Relaxed point defects in FeGa3 (P42/mnm)

Each is one defect in a periodic cell, named by the atoms that it adds and removes. Nearby atoms may have rearranged, and its site needn't be the most stable one. Unless it was free, the lattice is the bulk crystal's, which may come from another functional.

Fe in place of one Ga atom (Fe17Ga47, charge +3, atomic moments summing to 2.1 μB), relaxed in r2SCAN:
64
Lattice="6.1845 6.1845 -6.4964 6.1845 -6.1845 -6.4964 -6.1845 6.1845 -6.4964" pbc="T T T"
Ga 7.126 5.216 -17.869
Fe 3.973 8.38 -16.257
Ga 6.189 3.105 -16.212
Ga 8.311 2.135 -14.71
Ga 2.082 8.295 -14.674
Ga 2.054 2.15 -14.576
Ga 4.075 4.07 -14.62
Ga 5.199 7.159 -14.535
Fe 0.95 0.841 -12.983
Fe 7.144 0.95 -13.024
Ga 6.185 3.093 -13.009
Fe 5.226 5.236 -12.985
Fe 0.934 7.136 -12.98
Ga 3.105 6.216 -12.939
Ga 7.17 -0.975 -11.474
Ga 5.217 0.942 -11.468
Ga -0.984 1.085 -11.537
Ga 0.945 5.124 -11.495
Ga 8.293 2.116 -11.388
Ga -0.973 7.177 -11.405
Ga 2.078 2.157 -11.342
Ga 4.063 4.051 -11.297
Ga 2.098 8.326 -11.256
Fe 8.397 -2.195 -9.752
Ga 3.092 0.001 -9.762
Ga 9.278 0 -9.761
Fe 4.051 2.13 -9.794
Ga 0.006 3.099 -9.779
Ga 6.181 3.079 -9.795
Fe 2.129 4.059 -9.766
Ga 3.092 6.185 -9.761
Ga 6.179 -3.1 -9.731
Fe 2.134 -2.129 -9.718
Fe 4.055 8.311 -9.748
Fe -2.218 8.39 -9.713
Ga 4.084 4.049 -8.259
Ga 4.105 -2.155 -8.171
Ga 2.12 2.142 -8.248
Ga -2.1 4.055 -8.16
Ga 5.243 0.968 -8.141
Ga 0.945 5.228 -8.084
Ga 7.16 5.195 -8.108
Ga 7.17 -1.084 -7.975
Ga 0.97 -0.939 -8.045
Ga -1.007 7.143 -8.012
Ga 3.087 0.067 -6.567
Ga 3.08 6.152 -6.574
Fe 6.184 -3.092 -6.509
Fe 5.234 -0.841 -6.529
Fe 0.962 0.982 -6.523
Ga 0.001 3.093 -6.513
Ga 6.184 3.092 -6.513
Fe -0.961 5.204 -6.494
Fe 5.251 5.233 -6.533
Ga -3.087 6.118 -6.452
Ga 1.005 -0.958 -5.004
Ga 4.132 -2.149 -4.935
Ga -0.946 0.962 -4.938
Ga 2.1 2.13 -4.855
Ga -2.119 4.043 -4.768
Ga 4.106 4.071 -4.839
Fe 2.22 -2.205 -3.303
Ga 3.093 0 -3.265
Ga -0.946 1.059 -1.522

Fe in place of one Ga atom (Fe17Ga47, charge -1, atomic moments summing to 4.1 μB), relaxed in r2SCAN:
64
Lattice="6.1845 6.1845 -6.4964 6.1845 -6.1845 -6.4964 -6.1845 6.1845 -6.4964" pbc="T T T"
Ga 5.221 7.136 -17.94
Fe 8.298 4.054 -16.229
Fe 4.047 8.291 -16.23
Ga 8.312 2.124 -14.7
Ga 2.143 2.15 -14.657
Ga 4.052 4.042 -14.703
Ga 2.112 8.325 -14.701
Ga 5.212 7.137 -14.522
Fe 0.946 0.948 -13.006
Fe 7.147 0.974 -12.981
Ga 6.19 3.09 -12.981
Fe 5.208 5.203 -12.992
Ga 3.09 6.194 -12.98
Fe 0.968 7.155 -12.979
Ga -0.006 9.264 -12.975
Ga 3.101 0.063 -12.899
Ga 0.074 3.104 -12.901
Ga 5.217 7.132 -11.453
Ga 7.136 -0.968 -11.448
Ga 0.962 -0.946 -11.439
Ga 5.223 0.959 -11.443
Ga 3.942 3.939 -11.394
Ga 0.969 5.236 -11.441
Ga -0.976 7.123 -11.444
Ga 8.305 2.133 -11.269
Ga 2.126 8.315 -11.267
Fe 2.151 2.155 -11.231
Ga 3.019 0.018 -9.8
Ga 0.017 3.02 -9.81
Ga 6.165 3.135 -9.752
Ga 6.182 -3.106 -9.711
Fe 8.299 -2.124 -9.732
Ga 9.263 -0.008 -9.733
Fe 4.067 2.105 -9.725
Fe 2.111 4.073 -9.726
Ga -3.107 6.182 -9.716
Ga 3.135 6.164 -9.747
Fe -2.13 8.291 -9.732
Fe 4.055 8.299 -9.741
Ga -0.008 9.264 -9.733
Ga 4.054 -2.131 -8.205
Ga 2.102 2.114 -8.246
Ga -2.12 4.042 -8.207
Ga 4.05 4.036 -8.199
Ga 0.962 -0.962 -8.025
Ga 7.138 -0.962 -8.019
Ga 5.216 0.935 -8.02
Ga 0.943 5.224 -8.021
Ga -0.978 7.125 -8.017
Ga 5.204 7.153 -8.017
Fe 5.209 -0.983 -6.484
Ga 3.089 0.001 -6.5
Fe 0.963 0.971 -6.495
Ga -0.003 3.088 -6.499
Fe -0.977 5.2 -6.482
Fe 5.198 5.194 -6.479
Ga 3.077 6.173 -6.489
Ga 0.957 -0.955 -4.957
Ga 4.05 -2.142 -4.775
Ga 2.118 2.131 -4.775
Ga -2.131 4.04 -4.771
Ga 4.041 4.028 -4.771
Fe 2.121 -2.122 -3.248
Ga 0.98 -0.973 -1.522

Fe in place of one Ga atom (Fe17Ga47, charge -3, atomic moments summing to 2 μB), loosely relaxed in r2SCAN:
64
Lattice="6.1845 6.1845 -6.4964 6.1845 -6.1845 -6.4964 -6.1845 6.1845 -6.4964" pbc="T T T"
Ga 5.233 7.131 -17.955
Fe 8.286 4.053 -16.227
Fe 4.06 8.291 -16.236
Ga 2.12 2.135 -14.696
Ga 8.307 2.128 -14.697
Ga 4.042 4.041 -14.691
Ga 2.125 8.327 -14.707
Ga 7.143 5.224 -14.513
Ga 5.216 7.132 -14.519
Fe 0.926 0.934 -13.078
Fe 7.153 0.99 -12.962
Ga 6.165 3.089 -12.961
Fe 5.198 5.203 -12.984
Ga 3.082 6.18 -12.955
Fe 0.977 7.162 -12.994
Ga -0.009 9.265 -12.98
Ga 3.107 0.105 -12.868
Ga 0.139 3.118 -12.863
Ga 7.139 -0.964 -11.456
Ga 7.14 5.228 -11.457
Ga 5.214 7.136 -11.454
Ga 0.954 -0.93 -11.443
Ga 5.232 0.948 -11.417
Ga 3.883 3.926 -11.377
Ga 0.952 5.251 -11.386
Ga -0.963 7.117 -11.437
Fe 2.053 1.997 -11.269
Ga 8.315 2.141 -11.268
Ga 2.121 8.314 -11.263
Ga 0.08 2.966 -9.869
Ga 2.98 0.034 -9.846
Ga 6.175 -3.093 -9.712
Fe 8.292 -2.11 -9.734
Ga 9.269 -0.003 -9.735
Fe 4.077 2.109 -9.714
Ga 6.17 3.14 -9.747
Fe 2.139 4.104 -9.661
Ga -3.09 6.177 -9.717
Ga 3.147 6.173 -9.734
Fe -2.142 8.305 -9.73
Fe 4.057 8.307 -9.744
Ga -0.012 9.263 -9.731
Ga 4.045 -2.118 -8.21
Ga 2.094 2.114 -8.246
Ga -2.084 4.043 -8.225
Ga 4.062 4.043 -8.187
Ga 7.141 -0.961 -8.01
Ga 5.222 0.928 -8.025
Ga 0.921 5.247 -8.028
Ga -0.975 7.121 -8.014
Fe 5.21 -0.985 -6.495
Ga 3.093 0.01 -6.504
Fe 0.956 0.968 -6.475
Ga 0.01 3.095 -6.523
Fe -0.982 5.198 -6.465
Fe 5.209 5.194 -6.466
Ga 3.08 6.17 -6.51
Ga 4.076 -2.146 -4.774
Ga 2.115 2.134 -4.772
Ga -2.14 4.045 -4.77
Ga 4.042 4.032 -4.775
Fe 2.129 -2.12 -3.257
Ga 0.988 -0.975 -1.532
Ga -0.978 0.979 -1.532

Fe in place of one Ga atom (Fe17Ga47, charge +2, atomic moments summing to 1 μB), relaxed in r2SCAN:
64
Lattice="6.1845 6.1845 -6.4964 6.1845 -6.1845 -6.4964 -6.1845 6.1845 -6.4964" pbc="T T T"
Ga 7.168 5.188 -17.849
Fe 4.046 8.315 -16.26
Ga 6.187 3.072 -16.19
Ga 8.301 2.117 -14.699
Ga 2.052 2.154 -14.651
Ga 4.065 4.06 -14.693
Ga 2.115 8.335 -14.717
Fe 0.898 0.762 -13.005
Fe 7.157 0.948 -13.006
Ga 6.182 3.09 -13.008
Fe 5.215 5.231 -13.006
Ga 3.103 6.228 -13.002
Fe 0.974 7.174 -13.004
Ga 7.145 -0.962 -11.455
Ga 5.211 0.939 -11.479
Ga -0.983 1.089 -11.485
Ga 0.965 5.153 -11.538
Ga 2.051 2.158 -11.36
Ga -0.938 7.151 -11.42
Ga 8.298 2.114 -11.308
Ga 4.07 4.061 -11.314
Ga 2.113 8.334 -11.289
Fe 4.037 2.137 -9.791
Ga 6.188 3.068 -9.819
Fe 2.141 4.053 -9.767
Ga 3.077 6.189 -9.787
Fe 2.146 -2.141 -9.708
Fe 8.324 -2.133 -9.747
Ga 3.115 -0.005 -9.718
Ga 9.254 0.005 -9.728
Ga -0.002 3.115 -9.744
Fe -2.148 8.322 -9.723
Fe 4.048 8.315 -9.75
Ga 4.09 4.069 -8.254
Ga 2.111 2.135 -8.238
Ga -2.117 4.057 -8.242
Ga 7.168 5.186 -8.16
Ga 4.1 -2.175 -8.144
Ga -0.959 0.958 -8.063
Ga 5.246 0.965 -8.09
Ga 0.958 5.228 -8.067
Ga 7.152 -1.035 -7.972
Ga 0.973 -0.947 -8.024
Ga -0.978 7.125 -8.033
Fe 6.156 -3.07 -6.507
Fe 5.207 -0.902 -6.507
Ga 3.096 0.071 -6.508
Fe 0.968 0.985 -6.51
Ga -0.007 3.093 -6.514
Ga 6.179 3.085 -6.509
Fe -0.972 5.203 -6.51
Fe 5.331 5.288 -6.508
Ga -3.092 6.114 -6.509
Ga 3.087 6.153 -6.509
Ga 0.973 -0.947 -4.993
Ga -0.957 0.96 -4.958
Ga 4.095 -2.174 -4.874
Ga 2.109 2.134 -4.78
Ga -2.117 4.056 -4.778
Ga 4.088 4.07 -4.765
Fe 2.144 -2.141 -3.308
Ga 3.11 -0.004 -3.3
Ga -0.001 3.112 -3.274
Ga -0.98 1.09 -1.532

Fe in place of one Ga atom (Fe17Ga47, charge +4, atomic moments summing to 0.8 μB), loosely relaxed in r2SCAN:
64
Lattice="6.1845 6.1845 -6.4964 6.1845 -6.1845 -6.4964 -6.1845 6.1845 -6.4964" pbc="T T T"
Ga 7.172 5.18 -17.894
Ga 6.183 3.086 -16.164
Ga 2.061 2.166 -14.659
Ga 4.063 4.051 -14.701
Ga 2.093 8.323 -14.746
Ga 8.316 2.125 -14.634
Fe 0.908 0.837 -12.999
Fe 7.144 0.953 -12.991
Ga 6.193 3.094 -13.016
Fe 5.227 5.238 -13.022
Ga 3.1 6.213 -13.049
Fe 0.854 7.082 -13.015
Ga 0.002 9.279 -12.983
Ga 5.175 0.963 -11.508
Ga -0.967 1.059 -11.473
Ga 1.014 5.066 -11.522
Ga 5.207 7.156 -11.471
Ga 7.133 -0.949 -11.444
Ga 2.071 2.165 -11.417
Ga 4.058 4.068 -11.386
Ga 8.316 2.131 -11.316
Ga -0.968 7.169 -11.346
Ga 2.085 8.295 -11.322
Ga 6.188 3.111 -9.857
Ga 3.078 -0.002 -9.798
Ga 9.278 -0.001 -9.768
Fe -2.13 2.13 -9.763
Fe 3.987 2.194 -9.81
Fe 2.181 4.01 -9.759
Fe 3.999 8.367 -9.761
Fe 2.198 -2.193 -9.711
Fe 8.316 -2.132 -9.748
Ga -0.006 3.086 -9.699
Ga -3.092 6.19 -9.741
Ga 3.113 6.19 -9.731
Fe -2.137 8.32 -9.714
Ga 2.125 2.128 -8.17
Ga -2.13 4.052 -8.228
Ga 4.079 4.053 -8.176
Ga 7.134 5.2 -8.151
Ga 4.147 -2.153 -8.095
Ga -0.944 0.952 -8.072
Ga 5.161 1.027 -8.13
Ga 7.162 -1.088 -8.03
Ga 1.015 -0.958 -8.014
Ga 0.979 5.22 -8.041
Ga -0.98 7.126 -8.028
Fe 6.208 -3.104 -6.539
Fe 5.296 -0.759 -6.505
Ga 3.099 0.073 -6.47
Fe 0.969 0.981 -6.5
Ga 0.002 3.093 -6.505
Fe -0.963 5.204 -6.519
Fe 5.271 5.251 -6.499
Ga -3.099 6.106 -6.529
Ga 3.075 6.154 -6.486
Ga 0.977 -0.935 -4.987
Ga 4.139 -2.16 -4.867
Ga 2.13 2.127 -4.778
Ga 4.099 4.034 -4.767
Ga -2.122 4.051 -4.842
Fe 2.138 -2.128 -3.294
Ga 0.001 3.092 -3.309
Ga -1.011 1.086 -1.488

Fe in place of one Ga atom (Fe17Ga47, charge -2, atomic moments summing to 3.1 μB), loosely relaxed in r2SCAN:
64
Lattice="6.1845 6.1845 -6.4964 6.1845 -6.1845 -6.4964 -6.1845 6.1845 -6.4964" pbc="T T T"
Ga 5.216 7.136 -17.952
Ga 6.176 3.087 -16.23
Fe 8.292 4.067 -16.236
Fe 4.056 8.287 -16.232
Ga 2.13 2.141 -14.676
Ga 8.309 2.135 -14.703
Ga 4.049 4.038 -14.696
Ga 2.12 8.319 -14.7
Ga 5.213 7.137 -14.517
Fe 0.911 0.95 -13.053
Fe 7.144 0.981 -12.982
Ga 6.179 3.088 -12.962
Fe 5.208 5.201 -12.989
Ga 3.09 6.179 -12.963
Fe 0.976 7.157 -12.975
Ga -0.003 9.269 -12.977
Ga 3.095 0.083 -12.868
Ga 0.091 3.109 -12.887
Ga 0.957 -0.936 -11.451
Ga 5.215 7.128 -11.453
Ga 7.127 -0.956 -11.439
Ga 5.216 0.956 -11.409
Ga 3.927 3.908 -11.386
Ga 0.968 5.234 -11.429
Ga -0.969 7.125 -11.443
Fe 2.137 2.04 -11.294
Ga 8.304 2.132 -11.268
Ga 2.127 8.32 -11.267
Ga 3.042 0.038 -9.839
Ga 0.038 3.009 -9.841
Ga 6.177 -3.1 -9.711
Fe 8.301 -2.125 -9.731
Ga 9.267 -0.009 -9.734
Fe 4.089 2.138 -9.672
Ga 6.171 3.134 -9.734
Fe 2.118 4.075 -9.713
Ga -3.103 6.178 -9.714
Ga 3.132 6.168 -9.744
Fe -2.13 8.291 -9.73
Fe 4.05 8.307 -9.75
Ga 2.107 2.108 -8.252
Ga 4.051 -2.117 -8.212
Ga -2.115 4.041 -8.207
Ga 4.05 4.047 -8.187
Ga 0.963 -0.96 -8.023
Ga 7.137 -0.959 -8.018
Ga 5.227 0.938 -8.021
Ga 0.939 5.228 -8.023
Ga -0.987 7.129 -8.003
Ga 5.199 7.149 -8.037
Fe 5.21 -0.981 -6.479
Ga 3.093 0.006 -6.505
Fe 0.964 0.971 -6.492
Ga 0.004 3.091 -6.503
Fe -0.978 5.198 -6.485
Fe 5.193 5.197 -6.466
Ga 3.073 6.175 -6.496
Ga 0.956 -0.956 -4.957
Ga 4.054 -2.146 -4.777
Ga 2.117 2.131 -4.772
Ga -2.131 4.047 -4.772
Ga 4.038 4.028 -4.772
Fe 2.128 -2.126 -3.251
Ga 0.984 -0.965 -1.528

Ga in place of one Fe atom (Fe15Ga49, charge +1), relaxed in r2SCAN:
64
Lattice="6.1845 6.1845 -6.4964 6.1845 -6.1845 -6.4964 -6.1845 6.1845 -6.4964" pbc="T T T"
Ga 7.033 5.071 -17.864
Ga 5.06 7.045 -17.891
Ga 6.201 3.033 -16.114
Ga 3.037 6.203 -16.125
Ga 8.353 2.133 -14.686
Ga 2.218 2.251 -14.666
Ga 4.079 4.075 -14.666
Ga 2.125 8.366 -14.685
Ga 0.975 0.957 -12.995
Fe 7.158 0.982 -12.996
Ga 6.209 3.115 -12.994
Fe 5.264 5.26 -12.994
Ga 3.118 6.214 -12.994
Fe 0.981 7.167 -12.995
Ga 5.168 0.938 -11.516
Ga 0.953 5.181 -11.514
Ga 7.156 -0.942 -11.428
Ga -0.957 7.148 -11.425
Ga 8.354 2.132 -11.304
Ga 2.216 2.252 -11.323
Ga 4.08 4.075 -11.323
Ga 2.124 8.367 -11.305
Ga 6.203 3.029 -9.876
Ga 3.039 6.204 -9.862
Ga 3.029 0.049 -9.833
Fe -2.119 2.132 -9.752
Fe 4.073 2.129 -9.768
Ga 0.047 3.033 -9.823
Fe 2.135 4.086 -9.757
Ga 6.232 -3.154 -9.671
Fe 2.138 -2.11 -9.745
Fe 8.318 -2.099 -9.735
Ga -3.154 6.232 -9.661
Fe -2.11 8.313 -9.726
Ga 4.013 -2.011 -8.27
Ga -2.012 3.999 -8.261
Ga 2.137 2.147 -8.231
Ga 4.06 4.043 -8.231
Ga 5.227 0.962 -8.069
Ga 7.027 5.074 -8.134
Ga 0.973 5.243 -8.065
Ga 5.056 7.054 -8.09
Ga 7.136 -1.004 -7.98
Ga 0.998 -0.932 -8.023
Ga -0.94 0.983 -8.033
Ga -1.016 7.121 -7.98
Ga 5.661 -3.127 -6.501
Fe 5.186 -0.911 -6.498
Ga 3.107 0.089 -6.498
Fe 0.994 0.999 -6.498
Ga 0.094 3.105 -6.498
Ga 6.128 3.062 -6.5
Fe -0.904 5.178 -6.498
Fe 5.25 5.235 -6.499
Ga -3.114 5.69 -6.497
Ga 3.059 6.114 -6.497
Ga 0.999 -0.933 -4.974
Ga -0.939 0.983 -4.964
Ga 2.136 2.146 -4.764
Ga 4.059 4.042 -4.766
Ga 4.014 -2.013 -4.728
Ga -2.012 3.999 -4.735
Fe 2.139 -2.112 -3.252
Fe -2.12 2.132 -3.247

Ga in place of one Fe atom (Fe15Ga49, charge +3, atomic moments summing to 1.9 μB), relaxed in r2SCAN:
64
Lattice="6.1845 6.1845 -6.4964 6.1845 -6.1845 -6.4964 -6.1845 6.1845 -6.4964" pbc="T T T"
Ga 7.042 5.072 -17.836
Ga 5.049 7.033 -17.846
Ga 6.212 3.033 -16.119
Ga 3.029 6.215 -16.129
Ga 2.179 2.199 -14.806
Ga 8.351 2.142 -14.679
Ga 4.075 4.072 -14.685
Ga 2.132 8.366 -14.685
Ga 0.996 0.991 -12.994
Fe 7.162 0.983 -12.996
Ga 6.201 3.106 -12.994
Fe 5.243 5.236 -12.995
Ga 3.114 6.209 -12.994
Fe 0.986 7.173 -12.995
Ga 5.202 0.947 -11.488
Ga 0.96 5.224 -11.481
Ga 7.162 -0.939 -11.445
Ga -0.951 7.159 -11.442
Ga 8.352 2.14 -11.311
Ga 4.077 4.074 -11.303
Ga 2.13 8.367 -11.304
Ga 2.181 2.201 -11.184
Ga 6.214 3.032 -9.87
Ga 3.028 6.216 -9.859
Ga 3.086 0.027 -9.768
Fe 4.081 2.135 -9.75
Ga 0.024 3.076 -9.766
Fe 2.145 -2.105 -9.739
Fe 8.321 -2.098 -9.744
Fe -2.115 2.14 -9.745
Fe 2.136 4.087 -9.749
Ga -3.099 6.212 -9.726
Fe -2.103 8.318 -9.743
Ga 4.033 -2.055 -8.238
Ga 2.148 2.161 -8.193
Ga -2.042 4.022 -8.242
Ga 4.068 4.055 -8.225
Ga 7.041 5.077 -8.158
Ga 5.233 0.974 -8.051
Ga 5.049 7.034 -8.142
Ga 7.144 -0.96 -8.014
Ga 0.991 -0.937 -8.021
Ga -0.946 0.978 -8.028
Ga 0.977 5.246 -8.047
Ga -0.983 7.131 -8.005
Ga 5.851 -3.066 -6.501
Fe 5.205 -0.915 -6.499
Ga 3.104 0.059 -6.498
Fe 0.984 0.995 -6.499
Ga 0.056 3.107 -6.497
Ga 6.15 3.073 -6.5
Fe -0.913 5.198 -6.498
Fe 5.295 5.292 -6.496
Ga -3.07 5.836 -6.499
Ga 3.063 6.134 -6.498
Ga 0.991 -0.937 -4.976
Ga -0.946 0.977 -4.966
Ga 4.035 -2.056 -4.76
Ga 2.148 2.161 -4.802
Ga -2.044 4.023 -4.755
Ga 4.067 4.052 -4.773
Fe 2.148 -2.108 -3.258
Fe -2.118 2.142 -3.251
Ga 0.025 3.072 -3.233

Ga in place of one Fe atom (Fe15Ga49, charge -1), loosely relaxed in r2SCAN:
64
Lattice="6.1845 6.1845 -6.4964 6.1845 -6.1845 -6.4964 -6.1845 6.1845 -6.4964" pbc="T T T"
Ga 7.072 5.1 -17.861
Ga 5.068 7.056 -17.863
Ga 6.206 3.047 -16.14
Ga 8.354 2.134 -14.69
Ga 2.213 2.21 -14.714
Ga 4.07 4.073 -14.678
Ga 2.118 8.362 -14.691
Ga 0.977 0.977 -12.997
Fe 7.156 0.99 -12.995
Ga 6.21 3.12 -12.998
Fe 5.257 5.257 -12.998
Ga 3.114 6.207 -12.995
Fe 0.987 7.159 -12.992
Ga 5.196 0.943 -11.496
Ga 0.95 5.179 -11.499
Ga 7.169 -0.93 -11.429
Ga -0.943 7.145 -11.418
Ga 8.356 2.134 -11.302
Ga 2.205 2.211 -11.273
Ga 4.071 4.07 -11.317
Ga 2.121 8.366 -11.301
Ga 3.052 0.043 -9.867
Ga 6.207 3.047 -9.86
Fe 4.091 2.134 -9.759
Ga 0.041 3.037 -9.827
Fe 2.139 4.085 -9.755
Ga 3.025 6.211 -9.834
Ga 6.226 -3.156 -9.66
Fe 2.139 -2.116 -9.725
Fe 8.32 -2.099 -9.737
Ga 9.2 0.033 -9.666
Fe -2.13 2.145 -9.719
Fe -2.094 8.319 -9.74
Ga -3.126 6.224 -9.64
Ga 4.028 -1.993 -8.289
Ga -2.017 4.025 -8.256
Ga 2.152 2.148 -8.231
Ga 4.078 4.067 -8.231
Ga 5.237 0.966 -8.071
Ga 7.072 5.09 -8.128
Ga 0.99 5.254 -8.061
Ga 5.062 7.068 -8.108
Ga 7.133 -1.001 -7.994
Ga 0.998 -0.924 -8.029
Ga -0.94 0.981 -8.032
Ga -0.992 7.123 -7.998
Ga 5.666 -3.131 -6.507
Fe 5.19 -0.908 -6.499
Ga 3.112 0.09 -6.498
Fe 0.997 1.003 -6.497
Ga 0.091 3.109 -6.496
Ga 6.133 3.068 -6.492
Fe -0.889 5.184 -6.494
Fe 5.296 5.266 -6.498
Ga -3.096 5.775 -6.485
Ga 3.09 6.157 -6.489
Ga 0.999 -0.926 -4.975
Ga -0.94 0.979 -4.965
Ga 2.15 2.151 -4.767
Ga 4.071 4.062 -4.771
Ga 4.037 -1.998 -4.707
Ga -2.014 4.014 -4.739
Fe 2.137 -2.115 -3.276
Fe -2.131 2.137 -3.276

Ga in place of one Fe atom (Fe15Ga49, charge +2, atomic moments summing to 1 μB), relaxed in r2SCAN:
64
Lattice="6.1845 6.1845 -6.4964 6.1845 -6.1845 -6.4964 -6.1845 6.1845 -6.4964" pbc="T T T"
Ga 7.042 5.072 -17.86
Ga 5.057 7.047 -17.883
Ga 6.208 3.028 -16.12
Ga 3.032 6.21 -16.127
Ga 2.182 2.205 -14.779
Ga 8.352 2.14 -14.68
Ga 4.077 4.072 -14.685
Ga 2.128 8.361 -14.684
Ga 0.995 0.988 -12.995
Fe 7.161 0.98 -12.995
Ga 6.198 3.105 -12.995
Fe 5.241 5.238 -12.995
Ga 3.106 6.202 -12.994
Fe 0.977 7.167 -12.995
Ga 5.18 0.934 -11.504
Ga 0.947 5.188 -11.503
Ga 7.164 -0.941 -11.438
Ga -0.959 7.152 -11.436
Ga 8.353 2.14 -11.31
Ga 4.078 4.073 -11.304
Ga 2.127 8.361 -11.306
Ga 2.181 2.206 -11.21
Ga 6.21 3.025 -9.87
Ga 3.032 6.21 -9.861
Ga 3.067 0.028 -9.796
Fe 4.075 2.13 -9.762
Ga 0.028 3.073 -9.782
Fe 2.138 4.085 -9.755
Ga 6.213 -3.115 -9.712
Fe 2.14 -2.11 -9.745
Fe 8.321 -2.099 -9.737
Fe -2.115 2.138 -9.75
Ga -3.117 6.212 -9.698
Fe -2.108 8.313 -9.731
Ga 4.019 -2.027 -8.261
Ga -2.03 4.009 -8.251
Ga 2.142 2.152 -8.211
Ga 4.069 4.049 -8.231
Ga 5.225 0.967 -8.058
Ga 7.038 5.074 -8.135
Ga 0.981 5.244 -8.055
Ga 5.052 7.053 -8.1
Ga 7.13 -0.997 -7.99
Ga 0.987 -0.938 -8.026
Ga -0.948 0.976 -8.031
Ga -1.005 7.118 -7.989
Ga 5.679 -3.122 -6.5
Fe 5.189 -0.912 -6.498
Ga 3.099 0.069 -6.499
Fe 0.985 0.99 -6.498
Ga 0.077 3.102 -6.499
Ga 6.136 3.065 -6.499
Fe -0.902 5.182 -6.498
Fe 5.273 5.254 -6.499
Ga -3.102 5.729 -6.497
Ga 3.065 6.122 -6.497
Ga 0.988 -0.939 -4.971
Ga -0.947 0.976 -4.965
Ga 2.142 2.152 -4.784
Ga 4.069 4.048 -4.767
Ga 4.019 -2.027 -4.737
Ga -2.03 4.009 -4.746
Fe 2.141 -2.111 -3.251
Fe -2.116 2.137 -3.248

Ga in place of one Fe atom (Fe15Ga49, charge +4, atomic moments summing to 1 μB), relaxed in r2SCAN:
64
Lattice="6.1845 6.1845 -6.4964 6.1845 -6.1845 -6.4964 -6.1845 6.1845 -6.4964" pbc="T T T"
Ga 7.037 5.046 -17.835
Ga 5.031 7.027 -17.842
Ga 6.218 3.022 -16.112
Ga 3.019 6.221 -16.125
Ga 2.182 2.195 -14.84
Ga 8.353 2.144 -14.671
Ga 4.091 4.09 -14.702
Ga 2.129 8.361 -14.683
Ga 0.987 0.982 -12.995
Fe 7.157 0.981 -12.995
Ga 6.193 3.108 -12.995
Fe 5.235 5.235 -12.995
Ga 3.114 6.213 -12.994
Fe 0.975 7.172 -12.995
Ga 5.202 0.949 -11.485
Ga 0.961 5.231 -11.474
Ga 7.161 -0.941 -11.445
Ga -0.955 7.159 -11.442
Ga 8.353 2.145 -11.319
Ga 4.091 4.089 -11.289
Ga 2.129 8.361 -11.306
Ga 2.183 2.196 -11.149
Ga 6.219 3.021 -9.878
Ga 3.019 6.22 -9.864
Ga 3.107 0.016 -9.753
Ga 0.016 3.102 -9.751
Fe 2.14 4.088 -9.75
Ga 6.201 -3.083 -9.743
Fe 2.148 -2.107 -9.737
Fe 8.325 -2.097 -9.743
Fe -2.112 2.141 -9.744
Fe 4.078 2.138 -9.749
Ga -3.077 6.2 -9.741
Fe -2.107 8.323 -9.744
Ga 4.041 -2.069 -8.228
Ga 2.147 2.163 -8.185
Ga -2.061 4.026 -8.232
Ga 4.08 4.063 -8.241
Ga 7.038 5.045 -8.155
Ga 5.229 0.974 -8.052
Ga 5.029 7.028 -8.145
Ga 7.146 -0.954 -8.019
Ga 0.985 -0.934 -8.021
Ga -0.943 0.978 -8.026
Ga 0.976 5.244 -8.048
Ga -0.983 7.134 -8.008
Ga 5.89 -3.056 -6.499
Fe 5.212 -0.916 -6.498
Ga 3.1 0.046 -6.499
Fe 0.985 0.991 -6.499
Ga 0.05 3.101 -6.498
Ga 6.142 3.064 -6.499
Fe -0.916 5.198 -6.498
Fe 5.306 5.302 -6.499
Ga -3.069 5.864 -6.498
Ga 3.056 6.124 -6.498
Ga 0.986 -0.935 -4.977
Ga -0.943 0.977 -4.97
Ga 4.041 -2.068 -4.768
Ga 2.148 2.163 -4.812
Ga -2.061 4.026 -4.764
Ga 4.08 4.062 -4.758
Fe 2.149 -2.107 -3.26
Fe -2.111 2.141 -3.253
